Relaxed crystal structures

LuZnGaO4 (P21/m), relaxed in r2SCAN:
{"group": "P2_1/m", "cell": {"a": 5.87, "b": 6.755, "c": 8.647, "beta": 103.88}, "sites": [["Lu", "2e", 0.0119, 0.25, 0.0366], ["Lu", "2b", 0.5, 0, 0], ["Zn", "2e", 0.2147, 0.25, 0.6613], ["Zn", "2e", 0.7869, 0.25, 0.3599], ["Ga", "4f", 0.7083, 0.0044, 0.6418], ["O", "2e", 0.1386, 0.25, 0.3446], ["O", "2e", 0.8622, 0.25, 0.6065], ["O", "4f", 0.6265, -0.0124, 0.3971], ["O", "2e", 0.2777, 0.25, 0.8905], ["O", "2e", 0.696, 0.25, 0.1297], ["O", "4f", 0.7867, 0.0217, 0.8699]]}
